Relaxed surfaces of CsLa5Ni12Ge12 (P2/c)

Miller indices refer to the conventional cell with roughly a = 31.7 Å, b = 4.2 Å, c = 8.3 Å, beta = 91.5°. A slab's termination, or an adsorbate's site, needn't be the most stable one. Unless it was free, the lattice is the bulk crystal's, which may come from another functional.

A (100) slab (4 Cs, 48 Ge, 20 La and 48 Ni atoms), relaxed in r2SCAN:
120
Lattice="8.354 0 0 0 8.4123 0 0 0 48.0106" pbc="T T F"
Cs 0.014 4.22 8.533
Cs 4.191 8.398 8.533
Ge 2.079 1.703 10.745
Ge 6.256 2.503 10.745
Ge 2.204 5.899 10.771
Ge 6.381 6.719 10.771
Ni 8.293 1.741 11.637
Ni 4.116 2.465 11.637
Ni 5.888 4.626 11.641
Ni 1.711 7.993 11.641
Ni 5.888 0.417 11.665
Ni 1.711 3.789 11.665
Ni 0.03 5.942 11.68
Ni 4.207 6.676 11.68
Ge 3.758 0.307 12.612
Ge 7.935 3.899 12.612
Ge 3.78 4.504 12.626
Ge 7.957 8.114 12.626
La 1.753 2.123 14.176
La 5.93 2.083 14.176
La 1.767 6.331 14.184
La 5.944 6.288 14.184
Ge 3.876 0.11 15.491
Ge 8.053 4.096 15.491
Ge 3.877 4.314 15.485
Ge 8.054 8.304 15.485
Ni 1.804 0.122 16.59
Ni 7.87 1.963 16.579
Ni 3.693 2.243 16.579
Ni 5.981 4.085 16.59
Ni 1.804 4.326 16.59
Ni 7.877 6.169 16.58
Ni 3.7 6.449 16.58
Ni 5.981 8.292 16.59
Ge 5.802 2.014 17.716
Ge 1.625 2.192 17.716
Ge 5.808 6.22 17.716
Ge 1.631 6.399 17.716
La 3.754 0.005 19.062
La 3.755 4.212 19.06
La 7.931 4.201 19.062
La 7.932 8.406 19.06
Ge 5.879 2.02 20.417
Ge 1.702 2.186 20.417
Ge 5.878 6.226 20.416
Ge 1.701 6.392 20.416
Ni 1.546 0.114 21.525
Ni 3.808 2.003 21.54
Ni 7.985 2.203 21.54
Ni 5.723 4.092 21.525
Ni 1.546 4.321 21.526
Ni 3.808 6.209 21.54
Ni 7.985 6.41 21.54
Ni 5.723 8.298 21.526
Ge 7.829 0.07 22.645
Ge 3.652 4.136 22.645
Ge 7.828 4.276 22.645
Ge 3.651 8.342 22.645
La 1.598 2.11 24.005
La 5.775 2.096 24.005
La 1.598 6.316 24.005
La 5.775 6.302 24.005
Ge 3.722 0.07 25.366
Ge 7.899 4.136 25.366
Ge 3.722 4.276 25.366
Ge 7.899 8.342 25.366
Ni 1.651 0.114 26.485
Ni 7.742 2.003 26.471
Ni 3.565 2.203 26.471
Ni 5.828 4.092 26.485
Ni 1.651 4.321 26.485
Ni 7.743 6.209 26.471
Ni 3.566 6.41 26.471
Ni 5.828 8.298 26.485
Ge 5.672 2.02 27.594
Ge 1.495 2.186 27.594
Ge 5.672 6.226 27.594
Ge 1.495 6.392 27.594
La 7.796 0.005 28.948
La 3.619 4.201 28.948
La 7.796 4.212 28.95
La 3.619 8.406 28.95
Ge 5.748 2.014 30.295
Ge 1.571 2.192 30.295
Ge 5.743 6.22 30.295
Ge 1.566 6.399 30.295
Ni 1.393 0.122 31.42
Ni 3.681 1.963 31.432
Ni 7.858 2.243 31.432
Ni 5.57 4.085 31.42
Ni 1.393 4.326 31.421
Ni 3.673 6.169 31.431
Ni 7.85 6.449 31.431
Ni 5.57 8.292 31.421
Ge 7.675 0.11 32.52
Ge 3.498 4.096 32.52
Ge 7.674 4.314 32.525
Ge 3.497 8.304 32.525
La 1.443 2.123 33.835
La 5.62 2.083 33.835
La 1.43 6.331 33.827
La 5.607 6.288 33.827
Ge 7.793 0.307 35.399
Ge 3.616 3.899 35.399
Ge 7.77 4.504 35.384
Ge 3.593 8.114 35.384
Ni 5.662 0.417 36.346
Ni 1.485 3.789 36.346
Ni 3.166 5.942 36.331
Ni 7.343 6.676 36.331
Ni 3.258 1.741 36.374
Ni 7.435 2.465 36.374
Ni 5.663 4.626 36.37
Ni 1.486 7.993 36.37
Ge 0.993 5.899 37.239
Ge 5.17 6.719 37.239
Ge 1.118 1.703 37.266
Ge 5.295 2.503 37.266
Cs 3.183 4.22 39.477
Cs 7.36 8.398 39.477

A (010) slab (6 Cs, 72 Ge, 30 La and 72 Ni atoms), relaxed in r2SCAN with the first 60 atoms held:
180
Lattice="8.354 0 0 -0.9804 31.6306 0 0 0 27.6947" pbc="T T F"
Ge 6.313 2.562 12.396
Ni 4.161 3.462 12.423
Ni 7.39 28.169 12.423
Ge 5.238 29.068 12.396
Ni 3.694 8.384 12.651
Ge 1.628 9.525 12.698
Ge 1.706 12.224 12.696
Ni -0.366 13.349 12.676
Ni 3.562 18.281 12.676
Ge 1.491 19.406 12.696
Ge 1.568 22.105 12.698
Ni -0.497 23.246 12.651
La 1.764 5.988 12.766
La 5.941 5.988 12.809
La 1.598 15.815 12.781
La 5.775 15.815 12.794
La 1.433 25.642 12.766
La 5.61 25.642 12.809
Ni 7.871 8.384 12.924
Ge 5.805 9.525 12.877
Ge 5.883 12.224 12.878
Ni 3.811 13.349 12.898
Ni 7.739 18.281 12.898
Ge 5.668 19.406 12.878
Ge 5.745 22.105 12.877
Ni 3.68 23.246 12.924
Ge 2.136 2.562 13.178
Ni -0.016 3.462 13.152
Ni 3.213 28.169 13.152
Ge 1.061 29.068 13.178
Ni 5.892 3.457 14.482
Ni 5.658 28.174 14.482
Ge 3.774 4.426 14.586
Ge -0.577 27.205 14.586
Ge 3.884 7.296 14.783
Ni 1.814 8.399 14.77
Ni 1.546 13.332 14.765
Ge 7.828 14.453 14.813
Ge 3.723 17.178 14.813
Ni 1.65 18.298 14.765
Ni 1.383 23.231 14.77
Ge -0.687 24.335 14.783
Cs 0 0 14.89
Cs 4.177 0 14.89
La 3.758 10.867 14.885
La 7.935 10.867 14.896
La -0.561 20.764 14.885
La 3.616 20.764 14.896
Ge 8.061 7.296 14.997
Ni 5.991 8.399 15.011
Ni 5.723 13.332 15.015
Ge 3.651 14.453 14.968
Ge -0.454 17.178 14.968
Ni 5.827 18.298 15.015
Ni 5.56 23.231 15.011
Ge 3.49 24.335 14.997
Ge 7.951 4.426 15.195
Ge 3.6 27.205 15.195
Ni 1.715 3.457 15.299
Ni 1.481 28.174 15.299
Ge 6.466 3.167 8.044
Ge 5.085 28.464 8.044
Ni 4.325 3.891 8.334
Ni 7.226 27.74 8.334
La 5.901 6.277 8.445
Ge 1.645 12.333 8.447
Ge 1.551 19.297 8.447
La 5.65 25.353 8.445
La 1.688 6.233 8.483
Ge 1.662 9.543 8.463
Ge 5.862 9.508 8.525
Ge 5.824 12.408 8.501
Ge 5.727 19.222 8.501
Ge 1.535 22.088 8.463
Ge 5.689 22.122 8.525
La 1.509 25.397 8.483
La 1.598 15.815 8.61
La 5.775 15.815 8.62
Ge 2.2 3.11 8.678
Ge 0.997 28.521 8.678
Ni 3.76 8.545 8.821
Ni 7.92 13.333 8.802
Ni 3.631 18.298 8.802
Ni -0.563 23.085 8.821
Ni 7.95 8.527 8.937
Ni 3.718 13.285 8.894
Ni -0.521 18.345 8.894
Ni 3.6 23.104 8.937
Ni 0.049 3.765 8.98
Ni 3.148 27.865 8.98
Cs 4.192 0.007 10.062
Cs 7.358 31.624 10.062
Ni 5.957 3.628 10.288
Ni 5.594 28.003 10.288
Ge 3.813 4.594 10.455
Ge -0.616 27.037 10.455
Ni 1.772 8.408 10.556
La 3.774 10.902 10.595
La 7.913 10.93 10.601
Ni 1.565 13.392 10.569
Ni 1.632 18.238 10.569
La -0.578 20.728 10.595
La 3.637 20.7 10.601
Ni 1.424 23.223 10.556
Ge 3.839 7.196 10.679
Ni 5.921 8.413 10.695
Ni 5.79 13.354 10.733
Ge 7.849 14.574 10.71
Ge 3.702 17.057 10.71
Ni 5.761 18.276 10.733
Ni 5.63 23.217 10.695
Ge -0.642 24.434 10.679
Ge 3.684 14.478 10.829
Ge -0.487 17.152 10.829
Ge 8.021 7.269 10.855
Ge 3.53 24.361 10.855
Ni 1.777 3.521 11.036
Ge 7.988 4.472 11.047
Ge 3.563 27.159 11.047
Ni 1.419 28.11 11.036
Ge 6.323 2.572 16.599
Ni 4.151 3.442 16.642
Ni 7.399 28.189 16.642
Ge 5.228 29.059 16.599
Ge 1.64 9.573 16.836
Ge 1.673 12.193 16.835
Ge 1.524 19.438 16.835
Ge 1.557 22.057 16.836
Ni 3.729 8.429 16.926
Ni 7.925 13.335 16.941
Ni 3.625 18.295 16.941
Ni -0.532 23.201 16.926
Ge 5.811 9.614 16.975
Ge 5.854 12.147 16.987
Ge 5.697 19.484 16.987
Ge 5.74 22.017 16.975
La 1.751 5.98 17.145
La 5.838 6.026 17.111
Ni 7.883 8.452 17.108
Ni 3.78 13.311 17.087
La 1.598 15.815 17.122
Ni 7.771 18.32 17.087
Ni 3.667 23.179 17.108
La 5.713 25.605 17.111
La 1.446 25.65 17.145
La 5.775 15.815 17.174
Ge 2.111 2.583 17.437
Ni -0.055 3.535 17.382
Ni 3.252 28.095 17.382
Ge 1.086 29.048 17.437
Ni 5.989 3.691 18.553
Ni 5.561 27.94 18.553
Ni 1.652 8.384 18.769
Ni 1.629 13.358 18.782
Ni 1.568 18.273 18.782
Ni 1.545 23.247 18.769
Ni 5.858 8.422 18.898
Ni 5.781 13.374 18.896
Ni 5.769 18.257 18.896
Ni 5.693 23.208 18.898
Ge 3.831 4.215 18.997
Ge -0.634 27.415 18.997
La 7.941 10.84 19.079
La 3.725 10.895 19.071
La -0.528 20.736 19.071
La 3.61 20.791 19.079
Cs 4.248 0.042 19.167
Ge 7.934 7.394 19.239
Ge 3.762 7.498 19.15
Ge 3.684 14.324 19.22
Ge 7.894 14.258 19.172
Ge -0.487 17.307 19.22
Ge 3.657 17.373 19.172
Ge -0.566 24.132 19.15
Ge 3.617 24.237 19.239
Cs 7.303 31.588 19.167
Ni 1.607 3.834 19.276
Ni 1.59 27.797 19.276
Ge 7.852 4.744 19.375
Ge 3.699 26.887 19.375

A (10-2) slab (6 Cs, 72 Ge, 30 La and 72 Ni atoms), relaxed in r2SCAN with the first 70 atoms held:
180
Lattice="4.2061 0 0 0 63.5835 0 0 0 29.6895" pbc="T T F"
Ni 2.214 17.707 12.507
Ni 1.992 49.499 12.507
La 4.2 20.182 12.703
La 0.006 51.974 12.703
Ni 3.798 2.772 12.854
Ni 1.966 22.659 12.889
Ni 0.408 34.564 12.854
Ni 2.24 54.45 12.889
La 2.124 5.295 13.06
La 2.082 37.087 13.06
Ge 4.099 23.723 13.188
Ge 0.107 55.514 13.188
Ni 0.12 7.699 13.253
Ni 4.086 39.491 13.253
Ge 3.902 26.589 13.367
Ge 0.304 58.38 13.367
Ge 2.193 8.801 13.55
Ge 2.014 40.592 13.55
Ge 2.194 11.494 13.745
Ge 2.012 43.286 13.745
Ni 1.738 27.509 13.849
Ni 2.468 59.301 13.849
Ni 0.125 12.58 14.015
Ni 4.081 44.372 14.015
La 2.11 15.056 14.213
Cs 0 30.952 14.213
La 2.097 46.848 14.213
Cs 0 62.743 14.213
Ni 0.125 17.532 14.411
Ni 4.081 49.323 14.411
Ni 1.738 2.602 14.577
Ni 2.468 34.394 14.577
Ge 2.194 18.618 14.681
Ge 2.012 50.409 14.681
Ge 2.193 21.311 14.875
Ge 2.014 53.103 14.875
Ge 3.902 3.523 15.059
Ge 0.304 35.315 15.059
Ge 4.099 6.389 15.238
Ni 0.12 22.413 15.173
Ge 0.107 38.181 15.238
Ni 4.086 54.204 15.173
La 2.124 24.816 15.366
La 2.082 56.608 15.366
Ni 1.966 7.453 15.536
Ni 2.24 39.245 15.536
Ni 3.798 27.34 15.572
Ni 0.408 59.132 15.572
La 4.2 9.929 15.723
La 0.006 41.721 15.723
Ni 2.214 12.405 15.919
Ni 1.992 44.196 15.919
Ge 1.712 28.188 16.08
Ge 2.494 59.979 16.08
Ge 0.078 13.486 16.19
Ge 4.129 45.278 16.19
Ge 4.129 16.205 16.392
Ge 0.078 47.997 16.392
Ge 2.494 1.504 16.502
Ge 1.712 33.296 16.502
Ni 1.992 17.287 16.663
Ni 2.214 49.079 16.663
La 0.006 19.762 16.859
La 4.2 51.554 16.859
Ni 0.408 2.352 17.01
Ni 2.24 22.239 17.045
Ni 3.798 34.144 17.01
Ni 1.966 54.03 17.045
La 2.082 4.875 17.216
La 2.124 36.667 17.216
Ge 2.411 2.906 8.066
Ge 1.795 34.698 8.066
Ni 0.298 3.438 8.74
Ni 3.909 35.229 8.74
La 2.086 5.966 8.867
La 2.121 37.758 8.867
Ge 2.112 9.257 9.253
Ge 0.327 26.929 9.278
Ge 2.095 41.048 9.253
Ge 3.88 58.721 9.278
Ni 0.008 8.25 9.497
Ge 2.101 12.124 9.513
Ni 4.198 40.042 9.497
Ge 2.105 43.915 9.513
Cs 0.121 31.461 9.719
Cs 4.086 63.252 9.719
Ni 2.445 27.589 9.887
Ni 1.761 59.381 9.887
Ni 4.2 12.993 10.023
Ni 0.006 44.785 10.023
La 2.137 15.525 10.089
La 2.069 47.316 10.089
Ni 2.402 3.199 10.378
Ge 2.076 18.957 10.425
Ni 1.804 34.991 10.378
Ge 2.13 50.749 10.425
Ni 4.179 17.992 10.625
Ni 0.028 49.784 10.625
Ge 2.063 21.72 10.701
Ge 2.143 53.511 10.701
Ge 0.25 4.038 10.932
Ge 3.956 35.829 10.932
La 2.222 25.097 10.963
La 1.984 56.888 10.963
Ge 0.024 6.712 11.177
Ni 4.159 22.627 11.18
Ge 4.183 38.503 11.177
Ni 0.047 54.419 11.18
Ni 2.126 7.928 11.263
Ni 2.08 39.719 11.263
Ni 0.396 27.749 11.445
Ni 3.81 59.541 11.445
La 0.03 10.426 11.465
La 4.176 42.218 11.465
Ni 2.066 12.882 11.757
Ni 2.14 44.674 11.757
Ge 2.483 28.606 11.93
Ge 1.723 60.398 11.93
Ge 4.185 13.955 12.099
Ge 0.021 45.747 12.099
Ge 1.702 1.981 12.294
Ge 0.078 16.524 12.329
Ge 2.504 33.773 12.294
Ge 4.128 48.315 12.329
Ge 0.11 23.322 17.38
Ge 4.096 55.113 17.38
Ni 0.019 7.287 17.51
Ge 0.252 26.081 17.496
Ni 4.187 39.079 17.51
Ge 3.954 57.873 17.496
Ge 2.113 8.462 17.62
Ge 2.094 40.254 17.62
Ge 2.057 11.03 17.841
Ge 2.149 42.822 17.841
Ni 2.407 26.985 17.992
Ni 1.799 58.777 17.992
Ni 4.142 12.108 18.163
Ni 0.064 43.9 18.163
La 2.107 14.58 18.511
La 2.1 46.372 18.511
Ni 2.415 2.479 18.58
Ni 1.791 34.271 18.58
Ni 0.009 17.081 18.661
Ge 2.107 18.262 18.748
Cs 4.167 30.54 18.724
Ni 4.197 48.872 18.661
Ge 2.099 50.054 18.748
Cs 0.039 62.332 18.724
Ge 2.037 20.837 18.96
Ge 2.169 52.629 18.96
Ge 0.28 3.176 19.23
Ge 3.926 34.968 19.23
Ni 2.212 6.954 19.304
Ni 4.115 21.901 19.315
Ni 1.995 38.746 19.304
Ni 0.091 53.693 19.315
Ge 0.105 5.97 19.527
Ge 4.101 37.762 19.527
Ni 0.297 26.929 19.613
Ni 3.909 58.721 19.613
La 2.077 24.33 19.729
La 2.129 56.122 19.729
La 0 9.471 19.845
La 0 41.263 19.845
Ni 2.082 11.979 19.915
Ni 2.125 43.771 19.915
Ge 2.406 27.465 20.265
Ge 1.8 59.257 20.265
Ge 4.19 12.849 20.407
Ge 0.016 44.641 20.407
Ni 2.115 16.775 20.463
Ni 2.091 48.567 20.463
Ge 0.01 15.815 20.704
Ge 4.196 47.607 20.704
La 4.192 19.196 20.994
La 0.014 50.988 20.994
Ni 2.028 21.698 21.062
Ni 2.178 53.49 21.062
Ge 4.131 22.47 21.587
Ge 0.075 54.262 21.587

A (001) slab (4 Cs, 48 Ge, 20 La and 48 Ni atoms), relaxed in r2SCAN with the first 58 atoms held:
120
Lattice="4.2061 0 0 0 31.6458 0 0 0 31.5242" pbc="T T F"
Ge 2.494 2.883 12.505
Ni 4.081 18.627 12.502
Ge 2.014 22.434 12.466
La 2.082 25.974 12.492
Ni 4.086 8.727 12.645
Ge 2.012 12.554 12.635
La 2.097 16.146 12.631
Ge 2.012 19.739 12.627
Ni 4.086 23.565 12.617
La 2.082 6.319 12.77
Ge 2.014 9.858 12.796
Ni 4.081 13.666 12.76
Ge 2.494 29.41 12.757
Ni 0.408 3.79 12.897
Ni 1.966 23.639 14.496
Ge 3.902 27.598 14.453
Ni 2.468 3.849 14.627
Ge 0.078 17.572 14.64
La 4.2 21.16 14.636
Cs 0 0.388 14.719
Ni 1.992 13.742 14.671
Ge 4.099 24.733 14.652
Ge 0.107 7.689 14.785
La 0.006 11.263 14.801
Ge 4.129 14.85 14.797
Ni 2.214 18.68 14.766
Ni 1.738 28.574 14.81
Ni 2.24 8.783 14.941
Ge 0.304 4.825 14.984
Ni 3.798 28.632 16.54
Ge 2.193 22.564 16.641
Ge 1.712 3.013 16.68
Ni 0.125 18.756 16.677
La 2.124 26.103 16.667
Ni 0.12 8.857 16.82
Ge 2.194 12.683 16.81
La 2.11 16.276 16.806
Ge 2.194 19.868 16.802
Ni 0.12 23.695 16.792
La 2.124 6.448 16.945
Ni 0.125 13.796 16.935
Ge 1.712 29.539 16.932
Ge 2.193 9.988 16.971
Ni 3.798 3.92 17.072
Ge 0.304 27.727 18.628
Ni 2.24 23.768 18.671
Ni 1.738 3.978 18.802
Ni 2.214 13.872 18.846
Ge 4.129 17.701 18.815
La 0.006 21.289 18.811
Ge 0.107 24.862 18.827
Cs 0 0.518 18.894
Ni 1.992 18.809 18.941
Ge 4.099 7.819 18.96
La 4.2 11.392 18.976
Ge 0.078 14.98 18.972
Ni 2.468 28.703 18.985
Ni 1.966 8.913 19.116
Ge 1.747 3.306 8.17
Ge 2.19 22.387 8.236
La 2.175 25.685 8.19
Ge 2.152 19.487 8.287
Ge 2.126 12.605 8.356
Ni 3.521 27.977 8.415
Ge 1.42 28.775 8.354
La 2.133 6.43 8.534
Ge 2.107 9.749 8.474
La 2.113 16.029 8.487
Ni 0.099 23.352 8.633
Ni 0.051 18.585 8.657
Ni 3.863 3.926 8.751
Ni 0.029 13.534 8.751
Ni 0.004 8.783 8.852
Cs 3.933 0.259 9.885
La 0.019 20.999 10.35
Ni 2.234 23.519 10.32
Ni 1.789 3.862 10.438
Ge 0.206 27.331 10.398
La 4.189 11.197 10.523
Ni 2.169 13.667 10.479
Ni 2.115 18.535 10.497
Ge 0.105 24.658 10.531
Ni 2.098 8.697 10.64
Ge 0.007 17.359 10.564
Ni 2.319 28.368 10.631
Ge 4.194 7.475 10.72
Ge 0.048 14.773 10.678
Ge 3.942 4.785 10.847
Ni 0.396 28.517 12.388
Ge 3.892 4.938 19.174
Ge 2.076 22.633 20.758
Ge 2.433 3.138 20.877
Ge 2.054 12.77 20.928
Ni 0.016 18.879 20.943
Ge 2.115 20.061 20.878
Ni 0.125 28.71 20.892
Ge 2.233 29.845 20.93
Ge 2.121 10.194 21.047
Ni 4.167 23.738 20.963
La 2.161 26.174 20.952
Ni 0.03 9.018 21.095
Ni 4.137 13.885 21.114
La 2.109 16.384 21.148
La 2.158 6.607 21.248
Ni 0.34 4.044 21.273
Ni 2.145 28.391 22.642
Ni 2.127 23.836 22.694
Ni 2.374 4.357 22.822
Ni 2.115 18.848 22.789
Ni 2.079 13.983 22.864
Ni 2.231 8.972 22.95
La 4.204 21.387 22.971
Ge 0.041 27.566 23.035
Cs 0.221 0.645 23.096
La 0.008 11.495 23.129
Ge 0.03 24.789 23.079
Ge 4.187 14.904 23.243
Ge 0.01 17.946 23.15
Ge 0.125 8.031 23.299
Ge 0.247 5.146 23.356

A (102) slab (6 Cs, 72 Ge, 30 La and 72 Ni atoms), relaxed in r2SCAN with the first 66 atoms held:
180
Lattice="4.2061 0 0 0 64.0966 0 0 0 28.4332" pbc="T T F"
Ge 0.304 5.105 11.998
Ge 3.902 37.154 11.998
Cs 0 0.672 12.313
La 2.11 16.696 12.313
Cs 0 32.72 12.313
La 2.097 48.745 12.313
Ge 0.304 28.287 12.627
Ge 3.902 60.336 12.627
Ge 2.194 13.135 12.784
Ni 0.125 14.254 12.764
Ge 2.012 45.183 12.784
Ni 4.081 46.302 12.764
Ni 2.468 29.301 12.854
Ni 1.738 61.35 12.854
Ni 2.24 24.368 13.185
Ge 0.107 25.473 13.197
Ni 1.966 56.416 13.185
Ge 4.099 57.521 13.197
Ni 0.12 9.342 13.293
Ge 2.193 10.483 13.295
Ni 4.086 41.391 13.293
Ge 2.014 42.532 13.295
La 0.006 21.928 13.647
La 4.2 53.976 13.647
La 2.124 6.971 13.73
La 2.082 39.019 13.73
Ge 1.712 3.53 13.915
Ge 2.494 35.578 13.915
Ge 4.129 18.372 14.119
Ni 1.992 19.486 14.1
Ge 0.078 50.42 14.119
Ni 2.214 51.535 14.1
Ni 3.798 4.48 14.186
Ni 0.408 36.529 14.186
Ni 2.214 14.578 14.648
Ge 0.078 15.693 14.629
Ni 0.408 29.585 14.562
Ni 1.992 46.627 14.648
Ge 4.129 47.742 14.629
Ni 3.798 61.633 14.562
Ge 2.494 30.535 14.833
Ge 1.712 62.583 14.833
La 2.082 27.094 15.017
La 2.124 59.142 15.017
La 4.2 12.137 15.1
La 0.006 44.185 15.1
Ge 2.014 23.581 15.453
Ni 4.086 24.722 15.454
Ge 2.193 55.63 15.453
Ni 0.12 56.771 15.454
Ge 4.099 8.592 15.55
Ni 1.966 9.697 15.563
Ge 0.107 40.64 15.55
Ni 2.24 41.745 15.563
Ni 1.738 4.763 15.894
Ni 2.468 36.812 15.894
Ni 4.081 19.811 15.984
Ge 2.012 20.93 15.963
Ni 0.125 51.859 15.984
Ge 2.194 52.978 15.963
Ge 3.902 5.778 16.121
Ge 0.304 37.826 16.121
Cs 0 1.344 16.435
La 2.097 17.369 16.435
Cs 0 33.393 16.435
La 2.11 49.417 16.435
La 2.107 15.79 8.339
Cs 3.815 32.037 8.291
La 2.099 47.838 8.339
Cs 0.391 64.085 8.291
Ge 3.951 27.552 8.496
Ge 0.255 59.6 8.496
Ge 2.096 12.532 8.567
Ge 2.111 44.58 8.567
Ni 4.193 13.536 8.849
Ni 0.013 45.584 8.849
Ge 4.078 24.688 8.929
Ni 1.824 28.401 8.927
Ge 0.128 56.737 8.929
Ni 2.382 60.449 8.927
Ge 2.118 9.737 9.029
Ge 2.088 41.785 9.029
Ni 1.972 23.818 9.411
Ni 2.234 55.866 9.411
Ni 0.016 8.845 9.525
Ni 4.19 40.893 9.525
Ge 2.479 3.126 9.585
La 2.117 6.378 9.594
La 4.195 21.24 9.593
Ge 1.727 35.175 9.585
La 2.089 38.426 9.594
La 0.011 53.289 9.593
Ge 0.023 17.771 9.688
Ge 4.183 49.819 9.688
Ni 0.365 3.898 10.068
Ni 2.131 18.714 10.136
Ni 3.841 35.947 10.068
Ni 2.075 50.763 10.136
Ni 3.857 28.908 10.424
Ni 0.349 60.956 10.424
Ni 2.05 13.943 10.499
Ni 2.156 45.991 10.499
Ge 4.171 15.093 10.568
Ge 0.035 47.141 10.568
Ge 1.76 29.865 10.695
Ge 2.446 61.913 10.695
La 2.047 26.374 10.776
La 2.159 58.423 10.776
La 0.027 11.469 10.889
La 4.179 43.518 10.889
Ni 4.176 23.98 11.234
Ni 0.03 56.028 11.234
Ni 2.133 9.007 11.319
Ni 2.074 41.055 11.319
Ge 2.084 22.821 11.444
Ge 2.122 54.869 11.444
Ge 0.035 7.815 11.548
Ge 4.172 39.863 11.548
Ni 2.452 4.148 11.71
Ni 0.052 19.119 11.73
Ni 1.754 36.196 11.71
Ni 4.154 51.168 11.73
Ge 2.14 20.242 11.871
Ge 2.066 52.291 11.871
Ge 3.943 28.883 16.723
Ge 0.263 60.931 16.723
Ge 2.057 13.764 16.852
Ni 4.141 14.876 16.885
Ge 2.15 45.813 16.852
Ni 0.065 46.924 16.885
Ni 1.793 29.843 17.01
Ni 2.413 61.891 17.01
Ge 4.178 26.247 17.188
Ge 0.028 58.295 17.188
Ge 2.122 11.237 17.304
Ge 2.084 43.285 17.304
Ni 2.077 25.068 17.401
Ni 2.129 57.116 17.401
Ni 0.032 10.088 17.507
Ni 4.174 42.136 17.507
La 4.187 22.626 17.848
La 0.02 54.675 17.848
La 2.183 7.753 17.967
La 2.024 39.801 17.967
Ge 2.469 4.328 18.067
Ge 1.737 36.376 18.067
Ge 0.024 18.972 18.221
Ni 2.138 20.099 18.209
Ge 4.182 51.02 18.221
Ni 2.068 52.148 18.209
Ni 0.37 5.274 18.332
Ni 3.836 37.322 18.332
Ni 2.069 15.27 18.564
Ni 2.137 47.318 18.564
Ni 3.882 30.035 18.674
Ni 0.324 62.083 18.674
Ge 4.176 16.228 18.815
Ge 0.031 48.276 18.815
La 0.012 12.796 19.203
Ni 0 25.234 19.214
La 2.118 27.595 19.234
Ge 1.769 30.743 19.155
La 4.194 44.845 19.203
Ni 0 57.282 19.214
La 2.089 59.643 19.234
Ge 2.437 62.791 19.155
Ni 2.268 10.316 19.365
Ni 1.939 42.364 19.365
Ni 0.024 20.683 19.748
Ge 2.105 24.32 19.693
Ni 4.183 52.731 19.748
Ge 2.101 56.369 19.693
Ni 2.4 5.808 19.819
Ge 0.161 9.431 19.845
Ni 1.807 37.856 19.819
Ge 4.046 41.479 19.845
Ge 2.122 21.587 20.064
Ge 2.085 53.635 20.064
Ge 0.272 6.656 20.253
Ge 3.935 38.704 20.253
